Relaxed surfaces of GeSc2Te4 (Imma)

Miller indices refer to the conventional cell with roughly a = 8.3 Å, b = 8.3 Å, c = 11.8 Å. A slab's termination, or an adsorbate's site, needn't be the most stable one. Unless it was free, the lattice is the bulk crystal's, which may come from another functional.

A (011) slab (8 Ge, 16 Sc and 32 Te atoms), relaxed in r2SCAN+rVV10:
56
Lattice="8.3412 0 0 0 14.3508 0 0 0 28.4905" pbc="T T F"
Ge 0 0.003 7.887
Sc 0 7.11 8.038
Te 4.171 2.239 9.071
Te 0 2.404 9.09
Te 2.115 5.877 9.142
Te 6.227 5.877 9.142
Te 0 9.537 9.106
Te 2.087 13.063 9.112
Te 6.255 13.063 9.112
Te 4.171 9.589 9.178
Ge 4.171 4.354 10.706
Sc 2.097 1.133 10.796
Sc 6.244 1.133 10.796
Ge 0 12.106 10.788
Sc 0 4.808 10.932
Sc 2.187 8.347 10.871
Sc 6.155 8.347 10.871
Sc 4.171 11.857 10.888
Te 2.067 3.535 12.542
Te 6.274 3.535 12.542
Te 0 7.177 12.488
Te 0 14.335 12.497
Te 4.171 14.298 12.478
Te 4.171 7.146 12.555
Te 2.097 10.715 12.583
Te 6.244 10.715 12.583
Sc 0 2.313 14.248
Sc 4.171 9.472 14.243
Ge 0 9.551 14.226
Ge 4.171 2.234 14.264
Te 2.073 1.069 15.907
Te 6.268 1.069 15.907
Te 0 4.639 15.936
Te 2.104 8.249 15.948
Te 6.237 8.249 15.948
Te 4.171 4.607 16.003
Te 0 11.837 16.013
Te 4.171 11.801 15.994
Sc 1.984 3.437 17.62
Sc 6.357 3.437 17.62
Sc 4.171 6.977 17.558
Sc 0 14.278 17.603
Sc 2.073 10.652 17.695
Sc 6.268 10.652 17.695
Ge 4.171 14.029 17.702
Ge 0 7.43 17.785
Te 0 2.195 19.312
Te 2.056 5.908 19.348
Te 6.285 5.908 19.348
Te 4.171 2.248 19.385
Te 4.171 9.381 19.401
Te 0 9.546 19.42
Te 2.084 13.072 19.379
Te 6.257 13.072 19.379
Sc 4.171 4.675 20.453
Ge 4.171 11.781 20.603

A (001) slab (4 Ge, 8 Sc and 16 Te atoms), relaxed in r2SCAN+rVV10 with the first 14 atoms held:
28
Lattice="8.3412 0 0 0 8.3607 0 0 0 23.7083" pbc="T T F"
Ge 0 0 10.392
Sc 4.171 0 10.392
Te 2.099 2.09 10.357
Te 6.242 2.09 10.357
Ge 0 4.18 10.392
Sc 4.171 4.18 10.392
Te 2.099 6.27 10.426
Te 6.242 6.27 10.426
Te 0 0.03 13.334
Te 4.171 0.03 13.282
Sc 2.085 2.09 13.308
Sc 6.256 2.09 13.308
Te 0 4.151 13.334
Te 4.171 4.151 13.282
Te 4.171 4.243 7.561
Te 0 4.254 7.557
Sc 2.078 6.27 7.639
Sc 6.264 6.27 7.639
Te 0 8.287 7.557
Te 4.171 8.298 7.561
Sc 0 4.189 16.041
Ge 4.171 4.377 16.015
Ge 4.171 8.164 16.015
Sc 0 8.352 16.041
Te 2.021 2.09 16.339
Te 6.32 2.09 16.339
Te 2.02 6.27 16.626
Te 6.321 6.27 16.626

A (116) slab (12 Ge, 24 Sc and 48 Te atoms), relaxed in r2SCAN+rVV10 with the first 28 atoms held:
84
Lattice="11.81 0 0 -0.0413 18.6502 0 0 0 25.1226" pbc="T T F"
Te -0.003 0.823 11.144
Te 11.775 10.18 11.143
Ge 2.959 0.843 11.174
Sc 8.864 0.843 11.174
Te 5.922 0.863 11.204
Te 5.912 10.156 11.205
Sc 8.844 10.168 11.174
Te 2.967 7.336 12.079
Sc 5.898 7.364 12.097
Te 8.83 7.391 12.116
Sc -0.028 16.689 12.097
Te 2.915 16.69 12.133
Ge 5.877 16.689 12.097
Te 8.84 16.687 12.062
Sc 2.952 4.559 13.021
Te 5.884 4.571 12.989
Sc 2.932 13.884 13.021
Te 5.875 13.864 12.991
Ge 8.837 13.884 13.021
Te 0.021 4.547 13.052
Te -0.011 13.904 13.05
Te 8.885 1.727 13.926
Sc 0.007 1.755 13.944
Ge -0.014 11.08 13.944
Te 2.948 11.078 13.908
Sc 5.891 11.08 13.944
Te 2.938 1.783 13.962
Te 8.834 11.081 13.98
Te 11.138 3.012 6.735
Te 6.068 11.912 7.158
Te 11.683 11.994 7.312
Te 5.896 2.614 7.374
Sc 8.652 2.361 7.742
Sc 8.89 11.842 7.743
Ge 3.275 11.86 7.679
Te 2.954 9.132 7.998
Te 8.91 9.131 8.308
Te 2.924 18.597 8.434
Sc 0.073 9.385 8.532
Ge 5.891 9.547 8.47
Te 8.714 18.388 8.503
Sc 5.784 18.55 8.576
Te 0.113 6.526 8.89
Ge 11.597 3.613 9.215
Te 5.871 6.395 9.278
Te 5.777 15.798 9.331
Te 0.024 15.786 9.375
Sc 2.913 15.944 9.432
Sc 2.972 6.519 9.522
Ge 9.052 6.511 9.61
Sc 5.857 3.635 10.049
Sc -0.011 13.03 10.136
Te 2.928 13.015 10.148
Te 2.969 3.679 10.221
Te 8.841 12.95 10.185
Te 8.878 3.62 10.289
Te -0.004 8.275 14.943
Te 5.961 8.338 14.907
Te 5.791 17.494 14.959
Sc 8.73 17.547 14.961
Te 11.735 17.629 14.956
Ge 2.963 8.422 15.406
Ge 6.263 5.435 15.544
Sc 8.887 8.451 15.516
Sc 11.783 5.394 15.582
Sc 5.884 14.612 15.678
Te 8.749 14.803 15.718
Te 3.007 14.815 15.755
Te 2.858 5.498 15.931
Te 8.951 5.634 16.089
Sc 2.987 12.07 16.531
Ge 8.602 2.411 16.6
Sc 2.939 2.681 16.56
Te 0.097 12.289 16.593
Te 5.854 11.975 16.701
Te 0.03 2.707 16.86
Te 5.854 2.999 17.064
Sc 5.78 0.241 17.264
Ge 0.382 0.006 17.437
Sc 0.02 9.698 17.424
Te 8.505 18.544 17.746
Te 2.822 9.424 17.922
Te 3.054 0.296 18.128
Te 9.205 9.279 18.081

A (101) slab (4 Ge, 8 Sc and 16 Te atoms), relaxed in r2SCAN+rVV10 with the first 10 atoms held:
28
Lattice="8.2994 0 0 4.0882 7.2226 0 0 0 28.5096" pbc="T T F"
Ge 4.192 2.444 12.547
Sc 8.341 2.444 12.547
Ge 10.385 6.055 12.547
Te 4.218 4.879 14.235
Te 6.275 1.239 14.275
Te 2.109 1.264 14.259
Te 8.333 4.824 14.259
Sc 0.094 0.055 15.94
Sc 2.138 3.666 15.94
Sc 6.287 3.666 15.94
Te 8.215 7.21 7.386
Te 8.353 2.462 7.473
Sc 2.072 1.22 9.121
Sc 6.267 1.24 9.135
Sc 8.269 4.821 9.125
Te 0.035 0.016 10.683
Te 6.223 3.637 10.696
Te 2.114 3.657 10.691
Te 4.212 0.047 10.956
Te 4.259 2.524 17.545
Te 6.247 6.092 17.455
Te 10.297 6.139 17.598
Te 8.384 2.424 17.663
Sc 4.114 4.962 19.093
Ge 8.866 4.628 19.466
Ge 1.935 1.098 19.598
Te 2.392 3.559 20.995
Te 4.711 6.782 21.181

A (103) slab (6 Ge, 12 Sc and 24 Te atoms), relaxed in r2SCAN+rVV10 with the first 18 atoms held:
42
Lattice="8.3607 0 0 4.1803 13.8042 0 0 0 25.5342" pbc="T T F"
Te 2.09 0.601 11.036
Te 6.27 0.572 10.974
Te 4.21 7.487 11.035
Te 8.331 7.487 11.035
Sc 6.27 5.586 11.892
Ge 4.18 12.488 11.892
Ge 8.361 12.488 11.892
Te 4.21 3.685 12.749
Te 8.331 3.685 12.749
Te 10.451 10.571 12.748
Te 6.27 10.6 12.81
Sc 6.27 1.806 13.654
Sc 4.18 8.708 13.654
Sc 8.361 8.708 13.654
Te 2.09 6.816 14.498
Te 6.27 6.845 14.56
Te 8.39 13.731 14.558
Te 12.511 13.731 14.558
Te 0.324 0.91 7.218
Te 6.276 8.119 7.491
Ge 8.109 6.426 8.529
Ge 4.451 6.337 8.562
Sc 5.97 12.872 8.632
Te 2.216 4.138 9.101
Te 6.314 4.275 9.144
Te 8.259 11.355 9.247
Te 4.04 11.097 9.402
Sc 8.558 2.247 9.566
Sc 6.281 9.412 10.091
Sc 4.151 2.556 10.298
Ge 8.295 4.961 15.049
Sc 10.435 11.78 15.491
Te 4.172 9.902 16.296
Te 8.307 9.963 16.296
Te 6.195 3.118 16.419
Ge 2.031 4.378 16.716
Sc 10.385 8.257 16.878
Sc 4.391 1.051 17.028
Sc 8.031 1.053 17.034
Te 10.398 13.095 18.204
Te 2.023 2.005 18.291
Te 10.167 6.038 18.637

A (013) slab (6 Ge, 12 Sc and 24 Te atoms), relaxed in r2SCAN+rVV10 with the first 22 atoms held:
42
Lattice="8.3412 0 0 -4.1706 13.8307 0 0 0 26.3686" pbc="T T F"
Te 2.099 0.753 11.018
Te 6.242 0.753 11.018
Te 0 7.721 10.975
Te 4.171 7.699 11.022
Ge 0 2.663 11.868
Sc 4.171 2.663 11.868
Sc -2.085 9.578 11.868
Sc 2.085 9.578 11.868
Te 2.099 4.573 12.718
Te 6.242 4.573 12.718
Te 0 11.458 12.713
Te 4.171 11.436 12.76
Ge 0 6.453 13.631
Sc 4.171 6.453 13.631
Te 0 1.449 14.548
Te 4.171 1.471 14.501
Te -2.099 8.334 14.543
Te 2.099 8.334 14.543
Sc 2.085 3.329 15.393
Sc 6.256 3.329 15.393
Ge 0 10.244 15.393
Sc 4.171 10.244 15.393
Te 0 0.337 7.317
Te 4.171 0.236 7.477
Sc 2.097 2.007 8.515
Sc 6.244 2.007 8.515
Ge 4.171 9.159 8.713
Te -2.074 10.848 9.169
Te 2.074 10.848 9.169
Te 0 3.835 9.288
Te 4.171 3.883 9.276
Ge 4.171 12.758 9.638
Sc 0 12.809 9.978
Te 4.171 5.147 16.23
Te 0 5.169 16.524
Te -2.154 11.818 16.784
Te 2.154 11.818 16.784
Ge 0 13.732 16.767
Sc 0 0.088 16.924
Te 2.104 1.788 18.1
Te 6.237 1.788 18.1
Sc 0 3.406 18.52

A (105) slab (10 Ge, 20 Sc and 40 Te atoms), relaxed in r2SCAN+rVV10 with the first 24 atoms held:
70
Lattice="8.3607 0 0 4.1803 21.6531 0 0 0 26.1992" pbc="T T F"
Ge 4.18 5.587 11.411
Ge 8.361 5.587 11.411
Sc 6.27 16.414 11.411
Te 6.27 3.556 11.943
Te 2.09 3.575 12.009
Te 4.21 14.412 11.998
Te 8.331 14.412 11.998
Sc 4.18 1.571 12.534
Sc 8.361 1.571 12.534
Sc 6.27 12.397 12.534
Te 4.21 10.382 13.071
Te 8.331 10.382 13.071
Te 6.27 21.238 13.125
Te 10.451 21.22 13.059
Sc 6.27 8.381 13.658
Ge 4.18 19.207 13.658
Ge 8.361 19.207 13.658
Te 4.21 6.38 14.244
Te 8.331 6.38 14.244
Te 10.451 17.177 14.19
Te 6.27 17.195 14.256
Sc 6.27 4.364 14.781
Sc 4.18 15.191 14.781
Sc 8.361 15.191 14.781
Te 6.173 19.444 7.271
Te 8.639 8.685 7.423
Te 10.373 15.876 7.866
Sc 4.393 17.491 8.243
Sc 8.113 17.624 8.188
Sc 1.751 6.525 8.34
Te 6.34 15.485 8.524
Te 4.006 4.869 8.58
Te 8.222 4.588 8.699
Sc 2.078 2.8 9.318
Te 10.549 11.489 9.307
Ge 8.783 13.843 9.325
Ge 4.155 13.394 9.467
Te 6.301 11.571 9.611
Te 4.139 0.839 9.739
Te 8.377 0.816 9.762
Sc 8.416 9.487 10.016
Sc 6.259 20.549 10.158
Sc 4.234 9.719 10.472
Te 8.319 18.427 10.746
Te 6.249 7.629 10.811
Te 4.201 18.398 10.757
Te 2.126 7.664 10.94
Te 10.491 13.164 15.24
Te 6.283 13.231 15.309
Te 4.186 2.381 15.37
Te 8.345 2.377 15.376
Ge 8.316 10.943 15.718
Sc 6.26 0.258 15.942
Te 4.14 19.964 16.38
Te 8.382 19.954 16.383
Te 6.281 9.068 16.638
Te 2.04 9.186 16.623
Ge 3.839 11.416 16.807
Sc 10.438 18.024 16.84
Sc 4.023 7.135 16.867
Sc 8.481 7.115 16.908
Te 4.239 16.145 17.487
Te 8.382 16.029 17.561
Te 6.247 5.236 17.72
Sc 10.568 14.338 17.834
Ge 4.444 3.04 17.989
Ge 8.056 3.031 17.995
Te 2.101 5.493 18.039
Te 6.253 1.129 18.727
Te 3.249 12.189 19.219
